Relaxed structures from a DFT study of an adatom of Au on free-standing monolayer PdS2 (pentagonal)

They can include metastable forms and reference structures, such as a clean host or a free molecule. Learned potentials proposed many of the starting structures, and made any amorphous part.

A slab (AuPd24S48, net moment 1 μB), relaxed in HSE06:
73
Lattice="16.2796 11.0471 0 -16.2796 11.0471 0 0 0 17" pbc="T T F"
S -1.147 1.218 6.841
S -2.726 3.98 6.838
S -6.566 6.741 6.822
S -1.139 6.74 6.849
S -13.579 9.509 6.785
S -8.153 9.505 6.819
S -2.725 9.503 6.841
S -12 12.269 6.839
S -6.568 12.267 6.837
S -1.141 12.265 6.849
S 4.284 12.257 6.847
S 9.71 12.26 6.843
S -2.728 15.027 6.849
S 2.696 15.015 6.835
S 8.126 15.023 6.826
S 4.287 17.784 6.803
S 2.697 3.978 6.859
S 4.283 6.739 6.864
S 9.71 6.741 6.858
S 2.699 9.497 6.858
S 8.124 9.499 6.857
S 13.553 9.502 6.865
S -8.156 15.028 6.851
S -1.141 17.792 6.859
Pd -8.717 6.131 7.446
Pd -11.43 8.891 7.432
Pd -0.58 3.368 7.475
Pd 4.847 3.369 7.483
Pd -3.291 6.132 7.467
Pd 2.133 6.129 7.491
Pd 7.561 6.131 7.489
Pd -6.006 8.893 7.457
Pd -0.579 8.892 7.481
Pd 4.848 8.891 7.491
Pd 10.274 8.894 7.487
Pd -14.144 11.654 7.476
Pd -8.719 11.654 7.459
Pd -3.292 11.654 7.472
Pd 2.134 11.651 7.482
Pd 7.561 11.654 7.477
Pd 12.985 11.657 7.478
Pd -6.005 14.417 7.477
Pd -0.578 14.417 7.479
Pd 4.848 14.413 7.461
Pd 10.274 14.417 7.462
Pd -3.292 17.179 7.485
Pd 2.145 17.172 7.471
Pd -0.583 19.949 7.5
S -0.019 0.012 8.13
S -3.857 2.764 8.097
S 1.569 2.755 8.116
S -5.444 5.523 8.087
S -0.018 5.519 8.114
S 5.412 5.519 8.121
S -9.286 8.284 8.073
S -3.859 8.284 8.095
S 1.569 8.282 8.119
S 6.998 8.283 8.121
S -10.869 11.04 8.084
S -5.443 11.044 8.094
S -0.016 11.046 8.112
S 5.413 11.046 8.113
S 10.836 11.049 8.112
S -9.282 13.802 8.105
S -3.856 13.806 8.105
S 1.572 13.805 8.105
S 6.998 13.811 8.093
S -5.441 16.567 8.114
S -0.011 16.57 8.112
S 5.413 16.572 8.071
S -3.858 19.33 8.121
S 1.584 19.345 8.077
Au 1.874 20.376 10.215

A slab (AuPd24S48, charge -1), relaxed in HSE06:
73
Lattice="16.2796 11.0471 0 -16.2796 11.0471 0 0 0 17" pbc="T T F"
S 2.675 15.044 6.821
S 8.11 15.044 6.831
S 4.268 17.815 6.838
S -6.557 6.753 6.87
S 9.709 6.758 6.945
S -13.6 9.537 6.895
S -8.162 9.525 6.859
S -2.726 9.505 6.902
S 2.685 9.502 6.937
S -12.02 12.297 6.936
S -6.574 12.288 6.884
S -1.146 12.273 6.876
S 4.276 12.263 6.861
S -8.161 15.049 6.933
S -2.741 15.046 6.877
S -1.163 17.817 6.888
S -1.155 1.24 6.997
S 2.676 3.991 7.015
S -1.129 6.727 6.994
S 4.268 6.749 6.96
S 8.148 9.52 6.967
S 13.536 9.55 6.973
S 9.761 12.251 6.952
S -2.761 3.965 7.05
Pd -8.732 6.145 7.455
Pd -11.446 8.913 7.491
Pd -6.018 8.911 7.499
Pd -8.722 11.671 7.514
Pd -3.294 11.666 7.507
Pd 2.127 11.669 7.512
Pd 7.573 11.678 7.534
Pd -6.008 14.432 7.536
Pd -0.589 14.432 7.489
Pd 4.827 14.425 7.455
Pd 10.284 14.426 7.543
Pd -3.297 17.194 7.542
Pd 2.121 17.196 7.471
Pd -0.586 19.961 7.546
Pd 4.84 3.39 7.587
Pd 2.12 6.144 7.632
Pd 7.557 6.149 7.574
Pd -3.298 6.151 7.59
Pd -0.584 8.903 7.569
Pd 4.84 8.908 7.56
Pd 10.288 8.9 7.616
Pd -14.16 11.675 7.592
Pd -0.611 3.373 7.74
Pd 12.992 11.672 7.707
S -9.294 8.298 8.102
S -10.868 11.053 8.147
S -5.445 11.061 8.132
S 5.41 11.075 8.141
S -3.854 13.816 8.14
S 1.565 13.833 8.102
S 6.976 13.844 8.084
S -0.02 16.582 8.117
S 5.401 16.585 8.079
S 1.567 19.337 8.137
S -5.453 5.549 8.159
S 5.41 5.541 8.213
S -3.876 8.307 8.161
S 1.559 8.309 8.227
S 6.988 8.303 8.199
S 16.257 11.048 8.223
S -0.021 11.071 8.154
S -9.28 13.814 8.182
S -5.441 16.575 8.187
S -3.839 19.335 8.222
S 1.562 2.764 8.286
S -0.025 5.546 8.314
S 10.822 11.047 8.278
S -3.852 2.79 8.407
Au -2.019 2.553 10.179

A slab (AuPd24S48, charge +1), relaxed in r2SCAN+rVV10:
73
Lattice="16.2222 11.0517 0 -16.2222 11.0517 0 0 0 17" pbc="T T F"
S -13.546 9.564 6.938
S -11.938 12.316 7.143
S 4.314 17.748 7.094
S 2.678 4.019 7.226
S 2.661 14.983 7.23
S -1.184 1.237 7.293
S -2.752 3.996 7.35
S -6.549 6.748 7.344
S -1.159 6.758 7.336
S 4.271 6.767 7.318
S -8.14 9.523 7.291
S 2.671 9.51 7.339
S 4.276 12.251 7.326
S -8.133 15.052 7.346
S -1.166 17.814 7.347
S 9.679 6.762 7.405
S -2.748 9.519 7.357
S 8.086 9.516 7.411
S 13.465 9.51 7.408
S -6.551 12.285 7.362
S -1.156 12.278 7.366
S 9.675 12.273 7.398
S -2.757 15.034 7.377
S 8.083 15.039 7.355
Pd -11.416 8.896 7.745
Pd -14.099 11.68 7.736
Pd 2.146 17.16 7.779
Pd -0.586 3.381 7.93
Pd 4.819 3.39 7.89
Pd -8.716 6.149 7.947
Pd 2.115 6.147 7.942
Pd -8.716 11.672 7.939
Pd 4.811 14.422 7.929
Pd -3.302 6.147 8.004
Pd 7.521 6.143 8.015
Pd -6.008 8.903 7.992
Pd -0.594 8.904 7.994
Pd 4.819 8.906 8.006
Pd -3.302 11.668 8.021
Pd 2.117 11.661 7.975
Pd 7.521 11.67 8.034
Pd 12.925 11.672 8.035
Pd -5.998 14.433 8.029
Pd -0.592 14.431 7.985
Pd 10.224 14.433 8.025
Pd -3.295 17.188 8.043
Pd -0.587 19.98 7.986
Pd 10.231 8.911 8.072
S 1.611 19.343 8.241
S 0.006 0.043 8.532
S 1.588 2.755 8.492
S -9.308 8.31 8.541
S -10.906 11.048 8.454
S 5.338 16.6 8.519
S -0.027 5.523 8.599
S 5.359 5.524 8.61
S 1.558 8.287 8.629
S -0.028 11.055 8.645
S -9.275 13.819 8.598
S 1.568 13.824 8.594
S 6.944 13.833 8.639
S 0.02 16.59 8.567
S -3.845 2.779 8.665
S -5.452 5.54 8.66
S -3.858 8.299 8.652
S 6.957 8.288 8.683
S -5.456 11.052 8.659
S 5.365 11.06 8.663
S 10.778 11.07 8.715
S -3.851 13.816 8.685
S -5.442 16.58 8.696
S -3.843 19.338 8.72
Au 2.893 19.682 10.062

A slab (AuPd24S48, charge +1), relaxed in rev-vdW-DF2:
73
Lattice="16.3053 11.1023 0 -16.3053 11.1023 0 0 0 17" pbc="T T F"
S -13.591 9.609 6.913
S -11.983 12.374 7.103
S 4.347 17.84 7.064
S -1.175 1.25 7.216
S 2.711 4.04 7.161
S 4.302 6.8 7.238
S 4.304 12.316 7.243
S 2.69 15.061 7.168
S -2.749 4.022 7.273
S -6.575 6.789 7.297
S -1.156 6.796 7.268
S 9.738 6.794 7.308
S -8.168 9.571 7.263
S -2.75 9.568 7.3
S 2.698 9.559 7.257
S 8.143 9.565 7.305
S 13.555 9.558 7.319
S -6.577 12.342 7.316
S -1.155 12.337 7.297
S 9.734 12.339 7.302
S -8.161 15.119 7.279
S -2.756 15.106 7.304
S 8.14 15.121 7.288
S -1.156 17.9 7.28
Pd -11.462 8.939 7.735
Pd -14.157 11.735 7.692
Pd 2.17 17.24 7.746
Pd 4.857 3.409 7.844
Pd -0.576 3.4 7.866
Pd -8.748 6.18 7.912
Pd -3.306 6.177 7.949
Pd 2.139 6.177 7.878
Pd 7.573 6.173 7.938
Pd -0.585 8.948 7.935
Pd 4.856 8.95 7.924
Pd -8.748 11.729 7.913
Pd 2.14 11.717 7.907
Pd 7.573 11.726 7.946
Pd -0.583 14.498 7.926
Pd 4.848 14.49 7.871
Pd -0.578 20.074 7.937
Pd -6.025 8.947 7.962
Pd 10.295 8.953 7.976
Pd -3.306 11.724 7.972
Pd 13.006 11.726 7.954
Pd -6.016 14.501 7.972
Pd 10.289 14.502 7.955
Pd -3.298 17.269 7.97
S 1.625 19.427 8.225
S 1.604 2.77 8.444
S -10.945 11.101 8.442
S 0.017 0.049 8.486
S -0.011 5.549 8.546
S -9.343 8.345 8.534
S 1.585 13.883 8.543
S 0.03 16.661 8.526
S 5.383 16.668 8.493
S -3.855 2.787 8.597
S -5.461 5.56 8.617
S 5.404 5.555 8.553
S -3.864 8.334 8.617
S 1.578 8.326 8.57
S 7.006 8.329 8.602
S -5.464 11.104 8.632
S -0.011 11.105 8.592
S 5.411 11.109 8.589
S 10.847 11.118 8.631
S -9.311 13.888 8.566
S -3.86 13.883 8.637
S 6.991 13.889 8.577
S -5.455 16.66 8.627
S -3.857 19.428 8.644
Au 2.885 19.791 10.087

A slab (AuPd24S48, net moment 1 μB), relaxed in r2SCAN+rVV10:
73
Lattice="16.2222 11.0517 0 -16.2222 11.0517 0 0 0 17" pbc="T T F"
S -2.73 4.011 6.928
S -1.11 1.209 6.99
S -1.117 6.766 7.03
S 2.678 3.991 7.107
S -6.556 6.762 7.085
S 4.273 6.757 7.122
S 9.678 6.753 7.126
S -13.541 9.521 7.117
S -8.142 9.524 7.12
S -2.725 9.529 7.069
S 2.683 9.521 7.117
S 8.087 9.517 7.126
S 13.492 9.496 7.053
S -11.951 12.284 7.126
S -6.547 12.284 7.123
S -1.131 12.285 7.109
S 4.274 12.284 7.13
S 9.684 12.282 7.104
S -8.138 15.044 7.132
S -2.729 15.039 7.117
S 2.678 15.045 7.132
S 8.072 15.047 7.118
S -1.131 17.793 7.1
S 4.272 17.808 7.131
Pd -3.274 6.149 7.648
Pd -0.601 3.376 7.696
Pd 2.116 6.144 7.744
Pd -5.987 8.908 7.737
Pd -0.579 8.911 7.723
Pd -3.282 11.671 7.748
Pd 12.959 11.655 7.678
Pd 10.236 14.442 7.747
Pd -0.582 19.955 7.721
Pd 4.823 3.384 7.773
Pd -8.696 6.148 7.766
Pd 7.53 6.145 7.777
Pd -11.396 8.91 7.775
Pd 4.828 8.909 7.773
Pd 10.241 8.907 7.759
Pd -14.108 11.676 7.751
Pd -8.694 11.674 7.776
Pd 2.124 11.67 7.771
Pd 7.536 11.671 7.769
Pd -5.987 14.433 7.774
Pd -0.58 14.432 7.769
Pd 4.826 14.435 7.78
Pd -3.281 17.192 7.755
Pd 2.121 17.199 7.773
S -3.797 2.776 8.278
S -3.827 8.287 8.348
S 16.175 11.067 8.345
S 1.541 2.777 8.388
S -5.41 5.549 8.353
S -0.05 5.535 8.351
S 5.378 5.536 8.421
S -9.245 8.301 8.419
S 1.56 8.294 8.395
S 6.977 8.298 8.422
S -10.844 11.063 8.423
S -5.427 11.053 8.4
S -0.029 11.055 8.402
S 5.387 11.061 8.421
S 10.816 11.063 8.38
S -9.25 13.825 8.427
S -3.837 13.818 8.414
S 1.567 13.821 8.423
S 6.977 13.823 8.418
S -5.427 16.586 8.418
S -0.029 16.587 8.415
S 5.381 16.59 8.429
S -3.826 19.352 8.384
S 1.558 19.355 8.403
Au -2.272 2.826 10.072

A slab (AuPd24S48, net moment 1 μB), relaxed in rev-vdW-DF2:
73
Lattice="16.3053 11.1023 0 -16.3053 11.1023 0 0 0 17" pbc="T T F"
S -1.575 1.538 6.669
S -2.869 4.155 7.253
S -1.168 6.87 7.503
S 2.718 3.961 7.714
S -6.641 6.84 7.681
S -2.757 9.635 7.71
S 2.705 9.559 7.743
S 9.704 12.329 7.673
S 8.061 15.128 7.731
Pd -0.724 3.486 7.8
S 4.294 6.767 7.751
S 8.147 9.544 7.786
S 4.288 12.343 7.842
S 9.751 6.799 7.894
S -8.211 9.587 7.874
S -6.592 12.368 7.872
S -1.135 12.378 7.861
S -8.169 15.113 7.876
S -12.052 12.262 7.972
S 2.691 15.105 7.991
S -2.699 15.168 8.006
S 13.765 9.543 8.114
Pd 12.968 11.77 8.124
S 4.282 17.879 8.103
Pd -3.327 6.236 8.152
Pd 10.258 14.527 8.216
S -1.051 17.928 8.237
Pd 2.102 6.137 8.289
Pd -0.598 8.964 8.314
S -13.625 9.476 8.344
Pd 4.851 8.93 8.422
Pd -6.027 8.971 8.405
Pd 7.576 11.708 8.413
Au -0.581 0.619 8.502
Pd 4.831 3.363 8.502
Pd -8.734 6.172 8.486
Pd 7.572 6.172 8.493
Pd 10.312 8.981 8.487
Pd 2.137 11.692 8.488
Pd -3.299 11.754 8.483
S -3.844 2.87 8.647
Pd -8.739 11.738 8.566
Pd -6.013 14.517 8.557
Pd 4.864 14.476 8.566
S -0.111 5.52 8.75
Pd -0.564 14.483 8.66
Pd -3.264 17.309 8.696
Pd -11.42 8.92 8.766
Pd 2.165 17.21 8.828
S 1.38 2.803 8.882
S -5.445 5.569 8.875
Pd -14.131 11.678 8.872
S -3.854 8.343 8.982
S 1.537 8.281 8.972
S 10.887 11.184 9.02
S 5.392 5.545 9.092
S 7.006 8.335 9.108
S -5.45 11.103 9.13
S -0.027 11.069 9.11
S 5.429 11.08 9.104
S 7.048 13.86 9.1
S -9.223 8.318 9.242
S -9.308 13.902 9.198
S -3.866 13.886 9.232
S -5.456 16.678 9.232
Pd -0.436 19.958 9.193
S -10.863 11.115 9.313
S 1.595 13.811 9.262
S 5.48 16.606 9.292
S -3.881 19.484 9.276
S 0.007 16.574 9.478
S 1.71 19.287 9.736
S 0.417 21.904 10.331

A slab (AuPd24S48, charge -1), relaxed in rev-vdW-DF2:
73
Lattice="16.3053 11.1023 0 -16.3053 11.1023 0 0 0 17" pbc="T T F"
S -1.581 1.49 6.644
S -2.855 4.142 7.198
S -1.158 6.865 7.461
S -6.647 6.839 7.637
S 2.715 3.949 7.715
S 4.299 6.767 7.743
S -2.753 9.636 7.668
S 2.703 9.563 7.736
S 9.688 12.318 7.666
S 8.045 15.125 7.702
Pd -0.726 3.469 7.77
S 8.14 9.549 7.775
S -8.213 9.584 7.834
S -6.586 12.373 7.826
S -1.13 12.386 7.845
S 9.749 6.798 7.873
S -12.048 12.271 7.941
S 4.284 12.347 7.851
S -8.167 15.116 7.859
S 2.689 15.113 8.003
S -2.691 15.179 8.003
Pd -3.32 6.227 8.095
S 13.782 9.559 8.094
Pd 12.921 11.776 8.086
S 4.269 17.889 8.121
Pd 10.247 14.525 8.168
Pd 2.108 6.134 8.265
Pd -0.601 8.961 8.283
S -1.063 17.949 8.265
Pd 4.847 8.929 8.419
Pd -6.025 8.969 8.355
S -13.618 9.482 8.377
Pd 7.564 11.71 8.409
Pd -3.295 11.753 8.447
Au -0.588 0.628 8.518
Pd 4.834 3.367 8.497
Pd -8.734 6.172 8.46
Pd 7.571 6.172 8.479
Pd 10.307 8.977 8.464
Pd -8.727 11.736 8.529
Pd 2.132 11.694 8.486
Pd -6.01 14.517 8.529
S -3.855 2.864 8.584
Pd 4.861 14.478 8.57
S -0.1 5.503 8.701
Pd -0.562 14.487 8.659
Pd -3.271 17.314 8.698
S -5.436 5.56 8.811
Pd -11.411 8.921 8.771
Pd 2.158 17.218 8.848
S 1.361 2.786 8.887
S -3.855 8.335 8.929
S 1.528 8.272 8.947
Pd -14.085 11.67 8.888
S 10.878 11.178 9.018
S 5.394 5.546 9.087
S 7.003 8.333 9.095
S -5.447 11.099 9.079
S -0.033 11.064 9.09
S 5.421 11.078 9.111
S 7.049 13.865 9.092
S -9.207 8.32 9.221
S -9.302 13.894 9.176
S -3.866 13.881 9.205
S -5.462 16.677 9.215
Pd -0.433 19.976 9.212
S -10.849 11.125 9.28
S 1.592 13.811 9.265
S 5.486 16.608 9.286
S -3.881 19.497 9.255
S -0.001 16.578 9.491
S 1.7 19.297 9.764
S -15.869 10.841 10.356
